Relaxed structures: P63mc CdSe(11-20) on P3221 SiO2(10-11)

2 cells of CdSe(11-20) on 3 of SiO2(10-11), with [1-10-1] along [1-10-1]; the film is strained by −2.5% and −2.9% in the plane and +3.1% along its normal. The learned potential PET-MAD placed the film on the substrate, for up to three pairs of terminations. DFT then relaxed up to 6 Å on each side of the interface, with the rest of the substrate held and the rest of the film rigid, and the same atoms of each slab alone.

The interface (44 Cd, 108 O, 44 Se and 54 Si atoms), relaxed in r2SCAN+rVV10:
250
Lattice="-7.311 -6.8404 0 7.311 -6.8404 0 0 0 56" pbc="T T F"
O -4.094 -6.699 6.518
O 0.78 -6.699 6.518
O 5.654 -6.699 6.518
O -1.694 -8.196 6.665
O 3.18 -8.196 6.665
O 0.743 -1.355 6.665
Si -2.732 -6.988 7.129
Si 2.142 -6.988 7.129
Si 7.016 -6.988 7.129
O -3.172 -10.364 7.25
O 1.702 -10.364 7.25
O -0.735 -3.524 7.25
Si -1.994 -9.377 7.708
Si 2.88 -9.377 7.708
Si 0.443 -2.537 7.708
O 0.51 -12.634 7.863
O -1.927 -5.794 7.863
O 2.947 -5.794 7.863
Si 0.67 -11.102 8.256
O -0.741 -10.239 8.273
Si -1.767 -4.262 8.256
Si 3.107 -4.262 8.256
O -3.178 -3.399 8.273
O 1.696 -3.399 8.273
O -2.891 -8.199 8.707
O 1.983 -8.199 8.707
O -0.454 -1.358 8.707
O 1.455 -11.072 9.705
O -0.982 -4.232 9.705
O 3.892 -4.232 9.705
Si -3.702 -7.757 10.097
Si 1.172 -7.757 10.097
Si 6.046 -7.757 10.097
O -3.898 -6.143 10.076
O 0.976 -6.143 10.076
O 5.85 -6.143 10.076
O -5.158 -8.42 10.298
O -0.284 -8.42 10.298
O 4.59 -8.42 10.298
Si -4.792 -4.936 10.715
Si 0.082 -4.936 10.715
Si 4.956 -4.936 10.715
O -1.33 -10.636 11.294
O -2.744 -8.309 11.273
O 2.13 -8.309 11.273
O -3.767 -3.795 11.294
O 1.107 -3.795 11.294
O -0.307 -1.468 11.273
Si -1.305 -9.024 11.421
Si 3.569 -9.024 11.421
Si 1.132 -2.183 11.421
O -5.636 -5.576 11.931
O -0.762 -5.576 11.931
O 4.112 -5.576 11.931
O -0.762 -8.64 12.889
O 4.112 -8.64 12.889
O 1.675 -1.8 12.889
Si 1.132 -12.033 13.399
Si -1.305 -5.192 13.399
Si 3.569 -5.192 13.399
O 1.107 -10.421 13.526
O -1.33 -3.581 13.526
O 3.544 -3.581 13.526
O -0.345 -12.648 13.594
O -2.782 -5.807 13.594
O 2.092 -5.807 13.594
Si -4.701 -9.226 14.071
Si 0.173 -9.226 14.071
Si -2.264 -2.385 14.071
O -5.219 -5.804 14.547
O -0.345 -5.804 14.547
O 4.529 -5.804 14.547
O -3.767 -8.031 14.616
O 1.107 -8.031 14.616
O 5.981 -8.031 14.616
Si -3.742 -6.419 14.742
Si 1.132 -6.419 14.742
Si 6.006 -6.419 14.742
O -0.762 -9.812 15.252
O 4.112 -9.812 15.252
O 1.675 -2.971 15.252
O -0.762 -12.876 16.211
O -3.199 -6.035 16.211
O 1.675 -6.035 16.211
Si -1.305 -9.428 16.721
Si 3.569 -9.428 16.721
Si 1.132 -2.588 16.721
O -6.204 -7.816 16.847
O -1.33 -7.816 16.847
O 3.544 -7.816 16.847
O -2.782 -10.043 16.916
O 2.092 -10.043 16.916
O -0.345 -3.202 16.916
Si 0.173 -13.462 17.392
Si -2.264 -6.621 17.392
Si 2.61 -6.621 17.392
O 1.107 -12.267 17.937
O -0.345 -10.04 17.869
O -1.33 -5.426 17.937
O 3.544 -5.426 17.937
O -2.782 -3.2 17.869
O 2.092 -3.2 17.869
Si 1.132 -10.655 18.064
Si -1.305 -3.814 18.064
Si 3.569 -3.814 18.064
O -3.199 -7.207 18.574
O 1.675 -7.207 18.574
O 6.549 -7.207 18.574
O -3.199 -10.271 19.532
O 1.675 -10.271 19.532
O -0.762 -3.431 19.532
Si 1.169 -6.785 20.042
Si 6.02 -6.81 20.042
O -1.272 -12.033 20.121
Si -3.735 -6.818 20.055
O 1.206 -5.165 20.059
O -5.204 -7.436 20.277
O -0.321 -7.357 20.259
O 4.55 -7.418 20.283
O -3.831 -5.215 20.257
Si -2.193 -10.825 20.649
Si 0.251 -4.015 20.654
Si 2.554 -10.837 20.783
O -1.253 -9.64 21.192
O -2.762 -7.447 21.18
O 2.114 -7.388 21.203
O 1.144 -2.804 21.231
O -0.32 -0.543 21.195
O 3.513 -9.64 21.27
Si -1.267 -8.027 21.386
Si 3.575 -8.03 21.427
Si 1.129 -1.201 21.408
O 4.155 -4.563 21.797
O -0.587 -4.698 21.85
O 1.658 -11.342 22.07
O -5.695 -7.676 22.916
O -0.786 -7.703 22.871
O 4.101 -7.692 22.91
O -1.177 -2.513 23.121
Si 3.558 -4.216 23.232
Si -1.095 -4.117 23.263
O 2.135 -4.936 23.373
O -3.84 -9.462 23.513
O -2.555 -4.786 23.483
Si 1.282 -10.934 23.605
O 1.139 -9.345 23.684
Si 5.184 -8.322 23.959
Si -4.67 -8.19 24.039
O -0.076 -11.603 24.179
Si 0.043 -8.226 24.175
O 4.593 -4.803 24.315
O -3.624 -7.003 24.409
O 6.104 -7.041 24.409
O -0.148 -4.535 24.499
O 0.917 -6.941 24.626
Si -3.448 -5.41 24.641
Si 1.247 -5.371 24.687
O -4.892 -4.668 24.655
Si -1.361 -12.336 24.781
O 4.6 -9.069 25.22
O -0.913 -8.812 25.295
O 1.796 -1.704 25.415
Cd -2.066 -7.889 26.735
Se -2.459 -5.254 26.719
Cd 2.594 -4.909 26.745
Se -4.587 -8.957 26.945
Se 5.336 -5.507 27.049
Se 1.963 -8.591 27.086
Cd 4.507 -8.076 27.08
Cd 2.581 -10.992 27.413
Cd 1.258 -1.238 29.026
Se -1.274 -1.956 29.14
Se -1.424 -8.674 29.233
Se 1.479 -5.328 29.218
Se 1.362 -12.3 29.303
Cd -1.021 -11.236 29.284
Cd 1.135 -7.959 29.413
Cd -0.936 -4.497 29.412
Se -5.015 -8.774 31.403
Cd 4.969 -7.978 31.418
Se -2.33 -5.382 31.44
Se 5.01 -5.345 31.416
Se 2.453 -8.786 31.52
Cd -2.52 -8.015 31.516
Cd -4.827 -4.566 31.502
Cd 2.504 -4.556 31.506
Se 1.276 -12.2 33.689
Cd -1.226 -11.407 33.69
Se -1.252 -8.779 33.69
Cd -6.061 -7.988 33.69
Cd 1.25 -7.988 33.69
Se 1.276 -5.36 33.689
Cd -1.226 -4.567 33.69
Se -1.252 -1.939 33.69
Se -4.908 -8.779 35.922
Se 2.403 -8.779 35.922
Cd -2.405 -7.988 35.922
Cd 4.905 -7.988 35.922
Se -2.38 -5.36 35.922
Se 4.931 -5.36 35.922
Cd -4.881 -4.567 35.923
Cd 2.43 -4.567 35.923
Se 1.276 -12.2 38.154
Cd -1.226 -11.407 38.155
Se -1.252 -8.779 38.154
Cd -6.061 -7.988 38.155
Cd 1.25 -7.988 38.155
Se 1.276 -5.36 38.154
Cd -1.226 -4.567 38.155
Se -1.252 -1.939 38.154
Se -4.908 -8.779 40.387
Se 2.403 -8.779 40.387
Cd -2.405 -7.988 40.387
Cd 4.905 -7.988 40.387
Se -2.38 -5.36 40.387
Se 4.931 -5.36 40.387
Cd -4.881 -4.567 40.388
Cd 2.43 -4.567 40.388
Se 1.276 -12.2 42.619
Cd -1.226 -11.407 42.62
Se -1.252 -8.779 42.619
Cd -6.061 -7.988 42.619
Cd 1.25 -7.988 42.619
Se 1.276 -5.36 42.619
Cd -1.226 -4.567 42.62
Se -1.252 -1.939 42.619
Cd -2.447 -7.96 44.8
Cd 4.864 -7.96 44.8
Cd -4.835 -4.54 44.798
Cd 2.476 -4.54 44.798
Se -4.951 -8.753 44.881
Se 2.36 -8.753 44.881
Se -2.334 -5.334 44.883
Se 4.977 -5.334 44.883
Se 1.332 -12.183 47.031
Se -1.309 -8.762 47.035
Se 1.332 -5.342 47.031
Se -1.309 -1.921 47.035
Cd -1.187 -11.414 47.17
Cd 1.214 -7.995 47.167
Cd -1.187 -4.574 47.17
Cd 1.214 -1.154 47.167
Cd -2.868 -7.618 48.788
Cd 4.443 -7.619 48.788
Cd -4.415 -4.195 48.781
Cd 2.896 -4.195 48.781
Se -5.1 -8.67 49.488
Se 2.211 -8.67 49.488
Se -2.186 -5.25 49.489
Se 5.125 -5.25 49.489

The strained slab of P63mc CdSe(11-20) alone (44 Cd and 44 Se atoms), relaxed in r2SCAN+rVV10:
88
Lattice="-7.311 -6.8404 0 7.311 -6.8404 0 0 0 35.84" pbc="T T F"
Se -5.101 -8.676 6.589
Se 2.211 -8.675 6.588
Se -2.185 -5.254 6.588
Se 5.127 -5.254 6.588
Cd -2.874 -7.618 7.287
Cd 4.438 -7.617 7.285
Cd -4.411 -4.199 7.29
Cd 2.9 -4.198 7.29
Cd -1.179 -11.417 8.903
Cd 1.21 -8 8.906
Cd -1.178 -4.576 8.904
Cd 1.21 -1.16 8.906
Se 1.34 -12.188 9.042
Se -1.313 -8.764 9.04
Se 1.341 -5.346 9.042
Se -1.313 -1.924 9.038
Se -4.953 -8.756 11.191
Se 2.358 -8.756 11.192
Se -2.331 -5.335 11.188
Se 4.98 -5.336 11.189
Cd -2.451 -7.963 11.273
Cd 4.86 -7.964 11.273
Cd -4.831 -4.544 11.276
Cd 2.48 -4.543 11.276
Se 1.274 -12.201 13.452
Cd -1.227 -11.408 13.453
Se -1.254 -8.78 13.453
Cd -6.062 -7.988 13.453
Cd 1.249 -7.989 13.453
Se 1.274 -5.36 13.452
Cd -1.227 -4.567 13.453
Se -1.254 -1.939 13.453
Se -4.909 -8.78 15.685
Se 2.402 -8.78 15.685
Cd -2.407 -7.989 15.685
Cd 4.904 -7.989 15.685
Se -2.381 -5.36 15.685
Se 4.93 -5.36 15.685
Cd -4.883 -4.567 15.686
Cd 2.428 -4.567 15.686
Se 1.274 -12.201 17.917
Cd -1.227 -11.408 17.918
Se -1.254 -8.78 17.918
Cd -6.062 -7.988 17.918
Cd 1.249 -7.989 17.918
Se 1.274 -5.36 17.917
Cd -1.227 -4.567 17.918
Se -1.254 -1.939 17.918
Se -4.909 -8.78 20.15
Se 2.402 -8.78 20.15
Se -2.381 -5.36 20.15
Se 4.93 -5.36 20.15
Cd -2.407 -7.989 20.15
Cd 4.904 -7.989 20.15
Cd -4.883 -4.567 20.151
Cd 2.428 -4.567 20.151
Se 1.274 -12.201 22.382
Cd -1.227 -11.408 22.383
Se -1.254 -8.78 22.382
Cd -6.062 -7.988 22.382
Cd 1.249 -7.989 22.382
Se 1.274 -5.36 22.382
Cd -1.227 -4.567 22.383
Se -1.254 -1.939 22.382
Se -4.952 -8.754 24.644
Se 2.359 -8.754 24.644
Cd -2.449 -7.961 24.563
Cd 4.862 -7.961 24.563
Se -2.336 -5.334 24.646
Se 4.975 -5.334 24.646
Cd -4.836 -4.54 24.561
Cd 2.475 -4.54 24.561
Se 1.331 -12.183 26.794
Se -1.31 -8.762 26.798
Se 1.331 -5.343 26.794
Se -1.31 -1.922 26.798
Cd -1.188 -11.415 26.933
Cd 1.213 -7.995 26.93
Cd -1.188 -4.574 26.933
Cd 1.213 -1.155 26.93
Cd -4.416 -4.195 28.544
Cd 2.895 -4.195 28.544
Cd -2.87 -7.619 28.551
Cd 4.441 -7.619 28.551
Se -5.102 -8.67 29.251
Se 2.21 -8.67 29.251
Se -2.187 -5.251 29.252
Se 5.124 -5.251 29.252

The interface (44 Cd, 108 O, 44 Se and 54 Si atoms), relaxed in r2SCAN+rVV10:
250
Lattice="-7.311 -6.8404 0 7.311 -6.8404 0 0 0 57.6" pbc="T T F"
O -0.618 -11.086 6.734
O -3.055 -4.245 6.734
O 1.819 -4.245 6.734
Si -1.241 -10.576 8.027
Si -3.678 -3.736 8.027
Si 1.196 -3.736 8.027
O -1.223 -8.845 8.226
O 3.651 -8.845 8.226
O 1.214 -2.004 8.226
O -2.802 -10.886 8.415
O 2.072 -10.886 8.415
O -0.365 -4.046 8.415
Si -1.845 -7.809 9.189
Si 3.029 -7.809 9.189
Si 0.592 -0.969 9.189
O -6.16 -6.359 9.285
O -1.286 -6.359 9.285
O 3.588 -6.359 9.285
O -0.416 -11.012 9.423
O -2.853 -4.172 9.423
O 2.021 -4.172 9.423
Si 1.095 -11.535 9.476
Si -1.342 -4.695 9.476
Si 3.532 -4.695 9.476
O -3.141 -8.167 10.032
O 1.733 -8.167 10.032
O -0.704 -1.326 10.032
O 1.631 -11.27 10.984
O -0.806 -4.429 10.984
O 4.068 -4.429 10.984
Si -3.751 -7.775 11.506
Si 1.123 -7.775 11.506
Si 5.997 -7.775 11.506
O -5.261 -8.377 11.601
O -0.387 -8.377 11.601
O 4.487 -8.377 11.601
O -3.767 -6.181 11.609
O 1.107 -6.181 11.609
O 5.981 -6.181 11.609
Si -4.716 -4.979 12.135
Si 0.158 -4.979 12.135
Si 5.032 -4.979 12.135
O -2.799 -8.429 12.621
O 2.075 -8.429 12.621
O -0.362 -1.588 12.621
O -1.33 -10.636 12.68
O -3.767 -3.795 12.68
O 1.107 -3.795 12.68
Si -1.305 -9.024 12.807
Si 3.569 -9.024 12.807
Si 1.132 -2.183 12.807
O -5.636 -5.576 13.317
O -0.762 -5.576 13.317
O 4.112 -5.576 13.317
O -0.762 -8.64 14.275
O 4.112 -8.64 14.275
O 1.675 -1.8 14.275
Si 1.132 -12.033 14.785
Si -1.305 -5.192 14.785
Si 3.569 -5.192 14.785
O 1.107 -10.421 14.912
O -1.33 -3.581 14.912
O 3.544 -3.581 14.912
O -0.345 -12.648 14.98
O -2.782 -5.807 14.98
O 2.092 -5.807 14.98
Si -4.701 -9.226 15.457
Si 0.173 -9.226 15.457
Si -2.264 -2.385 15.457
O -5.219 -5.804 15.933
O -0.345 -5.804 15.933
O 4.529 -5.804 15.933
O -3.767 -8.031 16.002
O 1.107 -8.031 16.002
O 5.981 -8.031 16.002
Si -3.742 -6.419 16.128
Si 1.132 -6.419 16.128
Si 6.006 -6.419 16.128
O -0.762 -9.812 16.638
O 4.112 -9.812 16.638
O 1.675 -2.971 16.638
O -0.762 -12.876 17.597
O -3.199 -6.035 17.597
O 1.675 -6.035 17.597
Si -1.305 -9.428 18.107
Si 3.569 -9.428 18.107
Si 1.132 -2.588 18.107
O -6.204 -7.816 18.233
O -1.33 -7.816 18.233
O 3.544 -7.816 18.233
O -2.782 -10.043 18.302
O 2.092 -10.043 18.302
O -0.345 -3.202 18.302
Si 0.173 -13.462 18.778
Si -2.264 -6.621 18.778
Si 2.61 -6.621 18.778
O 1.107 -12.267 19.323
O -0.345 -10.04 19.255
O -1.33 -5.426 19.323
O 3.544 -5.426 19.323
O -2.782 -3.2 19.255
O 2.092 -3.2 19.255
Si 1.132 -10.655 19.45
Si -1.305 -3.814 19.45
Si 3.569 -3.814 19.45
O -3.199 -7.207 19.96
O 1.675 -7.207 19.96
O 6.549 -7.207 19.96
O -3.199 -10.271 20.918
O 1.675 -10.271 20.918
O -0.762 -3.431 20.918
Si 6.029 -6.85 21.446
Si -3.704 -6.824 21.45
Si 1.162 -6.833 21.453
O -3.731 -5.206 21.545
O -1.357 -12.082 21.569
O 4.579 -7.523 21.629
O 1.08 -5.223 21.564
O -0.286 -7.479 21.724
O -5.174 -7.427 21.715
Si -2.274 -10.87 22.1
Si 2.609 -10.876 22.085
Si 0.167 -4.015 22.108
O -1.323 -9.693 22.636
O -2.733 -7.431 22.583
O 2.167 -7.393 22.582
O 1.132 -2.831 22.609
O -0.306 -0.59 22.598
O 3.514 -9.686 22.691
Si -1.285 -8.091 22.843
Si 3.606 -8.075 22.797
Si 1.156 -1.233 22.827
O 1.601 -11.517 23.172
O 4.066 -4.583 23.265
O -0.78 -4.54 23.315
O 4.195 -7.665 24.245
O -5.69 -7.806 24.352
O -0.85 -7.789 24.364
Si 1.071 -11.055 24.621
O 1.16 -9.443 24.706
Si 3.52 -4.2 24.729
Si -1.283 -4.132 24.791
O -0.457 -11.534 24.869
O -3.684 -9.438 24.945
O 2 -4.682 24.888
O -2.814 -4.564 25.022
O -1.201 -2.518 24.966
Si 0.247 -8.31 25.467
Si -4.567 -8.185 25.463
Si 5.125 -8.177 25.469
O -3.583 -6.926 25.637
O 1.969 -11.78 25.729
O 1.189 -7.008 25.724
O 4.433 -4.929 25.855
O -0.356 -4.799 25.944
Si -1.328 -12.197 26.05
O 6.064 -6.967 25.988
Si -3.81 -5.359 26.034
Si 1.152 -5.427 26.067
Se 3.78 -8.933 27.129
O -0.796 -11.628 27.494
Se -5.483 -8.454 27.541
O 1.81 -5.206 27.505
O -3.566 -5.123 27.585
Cd -0.378 -9.028 27.828
Cd 3.285 -6.69 28.247
Cd -1.928 -3.923 28.433
Se -1.062 -6.455 28.746
Cd -3.589 -7.033 28.755
Se 5.439 -5.259 28.965
Cd 1.647 -3.792 29.195
Se -0.504 -2.694 30.311
Cd 7.04 -6.888 30.354
Se -0.101 -9.498 30.496
Se 2.534 -5.864 30.652
Se -5.05 -6.233 30.784
Cd 0.155 -6.924 30.997
Cd 2.111 -10.558 31.181
Se -3.949 -9.664 32.635
Cd -1.43 -10.214 32.844
Se 6.212 -6.014 32.775
Cd -1.193 -3.409 32.798
Se 3.62 -9.335 32.852
Cd -3.756 -7.127 32.948
Cd 3.711 -6.665 32.879
Se -1.339 -6.025 32.925
Cd 2.415 -10.226 35.042
Se -0.087 -9.434 35.042
Cd -0.061 -6.806 35.043
Cd 7.25 -6.806 35.043
Se -4.87 -6.013 35.042
Se 2.441 -6.013 35.042
Cd 2.415 -3.385 35.042
Se -0.087 -2.594 35.042
Cd -1.241 -10.226 37.275
Se -3.743 -9.434 37.274
Se 3.568 -9.434 37.274
Cd -3.716 -6.806 37.275
Cd 3.595 -6.806 37.275
Se -1.215 -6.013 37.274
Se 6.096 -6.013 37.274
Cd -1.241 -3.385 37.275
Cd 2.415 -10.226 39.507
Se -0.087 -9.434 39.507
Cd -0.061 -6.806 39.508
Cd 7.25 -6.806 39.508
Se -4.87 -6.013 39.507
Se 2.441 -6.013 39.507
Cd 2.415 -3.385 39.507
Se -0.087 -2.594 39.507
Cd -1.241 -10.226 41.739
Se -3.743 -9.434 41.739
Se 3.568 -9.434 41.739
Cd -3.716 -6.806 41.74
Cd 3.595 -6.806 41.74
Se -1.215 -6.013 41.739
Se 6.096 -6.013 41.739
Cd -1.241 -3.385 41.739
Cd 2.415 -10.226 43.972
Se -0.087 -9.434 43.972
Cd -0.061 -6.806 43.972
Cd 7.25 -6.806 43.972
Se -4.87 -6.013 43.971
Se 2.441 -6.013 43.971
Cd 2.415 -3.385 43.972
Se -0.087 -2.594 43.972
Cd -1.282 -10.253 46.152
Se -3.786 -9.46 46.234
Se 3.525 -9.46 46.234
Cd -3.67 -6.833 46.15
Cd 3.641 -6.833 46.15
Se -1.169 -6.04 46.235
Se 6.142 -6.04 46.235
Cd -1.282 -3.413 46.152
Se -0.144 -9.451 48.388
Se -4.814 -6.031 48.384
Se 2.497 -6.031 48.384
Se -0.144 -2.611 48.388
Cd -0.022 -13.64 48.523
Cd 2.379 -10.219 48.519
Cd -0.022 -6.799 48.523
Cd 2.379 -3.378 48.519
Cd -1.704 -10.595 50.14
Cd -3.25 -7.178 50.133
Cd 4.061 -7.178 50.133
Cd -1.704 -3.755 50.14
Se -3.935 -9.544 50.84
Se 3.376 -9.544 50.84
Se -1.021 -6.123 50.842
Se 6.29 -6.123 50.842
